Relaxed crystal structures

Mg2B24C (P-4n2), relaxed in r2SCAN:
{"group": "P-4n2", "cell": {"a": 8.947, "c": 5.077}, "sites": [["Mg", "2a", 0, 0, 0], ["Mg", "2c", 0, 0.5, 0.25], ["B", "8i", 0.0778, 0.2407, 0.9153], ["B", "8i", 0.0797, 0.3252, 0.5985], ["B", "8i", 0.0926, 0.7692, 0.0874], ["B", "8i", 0.0985, 0.6938, 0.4164], ["B", "8i", 0.116, 0.1283, 0.6245], ["B", "8i", 0.2354, 0.2514, 0.4149], ["C", "2b", 0, 0, 0.5]]}

NaB5C (P4mm), relaxed in r2SCAN:
{"group": "P4mm", "cell": {"a": 4.146, "c": 3.892}, "sites": [["Na", "1a", 0, 0, 0], ["C", "1b", 0.5, 0.5, 0.7715], ["B", "1b", 0.5, 0.5, 0.174], ["B", "4f", 0.2032, 0.5, 0.4885]]}

KB5C (P4mm), relaxed in r2SCAN:
{"group": "P4mm", "cell": {"a": 4.205, "c": 3.959}, "sites": [["K", "1a", 0, 0, 0], ["C", "1b", 0.5, 0.5, 0.7861], ["B", "1b", 0.5, 0.5, 0.1908], ["B", "4f", 0.2053, 0.5, 0.5032]]}

KB5C (P4/nmm), relaxed in r2SCAN:
{"group": "P4/nmm", "origin": 2, "cell": {"a": 5.944, "c": 3.96}, "sites": [["K", "2a", 0.75, 0.25, 0], ["C", "2c", 0.25, 0.25, 0.7656], ["B", "2c", 0.25, 0.25, 0.1705], ["B", "8j", 0.1025, 0.1025, 0.4832]]}

KB5C (Pmc21), relaxed in r2SCAN:
{"group": "Pmc2_1", "cell": {"a": 4.199, "b": 5.783, "c": 5.766}, "sites": [["K", "2a", 0, 0.2416, 0.5], ["C", "2b", 0.5, 0.3981, 0.1436], ["B", "2b", 0.5, 0.1048, 0.8533], ["B", "2b", 0.5, 0.4058, 0.844], ["B", "2b", 0.5, 0.1084, 0.1493], ["B", "4c", 0.2056, 0.2633, 0.0022]]}

RbB5C (Pmc21), relaxed in r2SCAN:
{"group": "Pmc2_1", "cell": {"a": 4.253, "b": 5.856, "c": 5.841}, "sites": [["Rb", "2a", 0, 0.2427, 0.5], ["C", "2b", 0.5, 0.397, 0.1446], ["B", "2b", 0.5, 0.1061, 0.8549], ["B", "2b", 0.5, 0.4057, 0.8463], ["B", "2b", 0.5, 0.1088, 0.1491], ["B", "4c", 0.2074, 0.2634, 0.0031]]}

NaB5C (I4/mmm), relaxed in r2SCAN:
{"group": "I4/mmm", "cell": {"a": 5.86, "c": 7.788}, "sites": [["Na", "4d", 0, 0.5, 0.25], ["C", "4e", 0, 0, 0.3571], ["B", "4e", 0, 0, 0.1553], ["B", "8h", 0.15, 0.15, 0], ["B", "8h", 0.3529, 0.3529, 0]]}

LiB6C (Amm2), relaxed in r2SCAN:
{"group": "Amm2", "cell": {"a": 4.43, "b": 8.878, "c": 6.18}, "sites": [["Li", "4e", 0.5, 0.2364, 0.29], ["C", "2b", 0.5, 0, 0.4111], ["C", "2b", 0.5, 0, 0.6302], ["B", "8f", 0.3031, 0.1006, 0.0202], ["B", "4d", 0, 0.1713, 0.1798], ["B", "4d", 0, 0.1711, 0.8601], ["B", "4c", 0.2002, 0, 0.26], ["B", "4c", 0.2007, 0, 0.7803]]}

LiB6C (Amm2), relaxed in r2SCAN:
{"group": "Amm2", "cell": {"a": 4.693, "b": 8.987, "c": 5.636}, "sites": [["Li", "4e", 0.5, 0.206, 0.326], ["C", "4c", 0.354, 0, 0.5065], ["B", "8f", 0.3063, 0.0978, 0.0045], ["B", "4d", 0, 0.1694, 0.1679], ["B", "4d", 0, 0.169, 0.843], ["B", "4c", 0.1829, 0, 0.2625], ["B", "4c", 0.1834, 0, 0.748]]}

MgB12C2 (Pm), relaxed in r2SCAN:
{"group": "Pm", "cell": {"a": 5.626, "b": 4.706, "c": 5.247, "beta": 121}, "sites": [["Mg", "1b", 0.532, 0.5, 0.412], ["C", "2c", 0.5058, 0.3545, -0.0261], ["B", "2c", 0.0974, 0.3069, 0.1766], ["B", "2c", 0.9177, 0.305, 0.7858], ["B", "1a", 0.3325, 0, 0.3141], ["B", "1a", 1.0035, 0, 0.6386], ["B", "1a", 0.0098, 0, 0.3175], ["B", "1a", 0.68, 0, 0.6437], ["B", "2c", 0.2606, 0.1826, -0.0304], ["B", "2c", 0.7519, 0.1834, -0.0156]]}

KB5C (Pm), relaxed in r2SCAN:
{"group": "Pm", "cell": {"a": 5.779, "b": 4.203, "c": 9.057, "beta": 107.46}, "sites": [["K", "1a", 0.1667, 0, 0.3333], ["K", "1a", 0.848, 0, 0.6666], ["K", "1a", 0.5305, 0, -0.0007], ["C", "1b", 0.2145, 0.5, 0.095], ["C", "1b", 0.5646, 0.5, 0.4244], ["C", "1b", 0.2661, 0.5, 0.7656], ["B", "1b", 0.8318, 0.5, 0.8994], ["B", "1b", 0.9265, 0.5, 0.0991], ["B", "1b", 0.1324, 0.5, 0.8979], ["B", "1b", 0.86, 0.5, 0.4366], ["B", "1b", 0.4727, 0.5, 0.2279], ["B", "1b", 0.7784, 0.5, 0.2368], ["B", "1b", 0.5533, 0.5, 0.7615], ["B", "1b", 0.1415, 0.5, 0.5732], ["B", "1b", 0.4377, 0.5, 0.5598], ["B", "2c", 0.035, 0.2055, 0.0009], ["B", "2c", 0.663, 0.2055, 0.3344], ["B", "2c", 0.3476, 0.2052, 0.6675]]}

RbB5C (Pm), relaxed in r2SCAN:
{"group": "Pm", "cell": {"a": 5.852, "b": 4.257, "c": 9.176, "beta": 107.44}, "sites": [["Rb", "1a", 0.1677, 0, 0.3333], ["Rb", "1a", 0.8485, 0, 0.6668], ["Rb", "1a", 0.5286, 0, -0.0004], ["C", "1b", 0.2131, 0.5, 0.0957], ["C", "1b", 0.5669, 0.5, 0.4259], ["C", "1b", 0.265, 0.5, 0.7654], ["B", "1b", 0.8324, 0.5, 0.9013], ["B", "1b", 0.9263, 0.5, 0.0992], ["B", "1b", 0.1312, 0.5, 0.8989], ["B", "1b", 0.8599, 0.5, 0.4359], ["B", "1b", 0.4728, 0.5, 0.2297], ["B", "1b", 0.7766, 0.5, 0.2377], ["B", "1b", 0.5514, 0.5, 0.7625], ["B", "1b", 0.1437, 0.5, 0.5736], ["B", "1b", 0.439, 0.5, 0.5619], ["B", "2c", 0.0349, 0.2074, 0.0017], ["B", "2c", 0.6627, 0.2074, 0.3352], ["B", "2c", 0.3475, 0.2071, 0.6683]]}

RbB5C (P4mm), relaxed in r2SCAN:
{"group": "P4mm", "cell": {"a": 4.259, "c": 4.01}, "sites": [["Rb", "1a", 0, 0, 0], ["C", "1b", 0.5, 0.5, 0.7872], ["B", "1b", 0.5, 0.5, 0.1941], ["B", "4f", 0.2072, 0.5, 0.5051]]}

RbB5C (P4/nmm), relaxed in r2SCAN:
{"group": "P4/nmm", "origin": 2, "cell": {"a": 6.022, "c": 4.011}, "sites": [["Rb", "2a", 0.75, 0.25, 0], ["C", "2c", 0.25, 0.25, 0.7687], ["B", "2c", 0.25, 0.25, 0.1758], ["B", "8j", 0.1035, 0.1035, 0.4864]]}
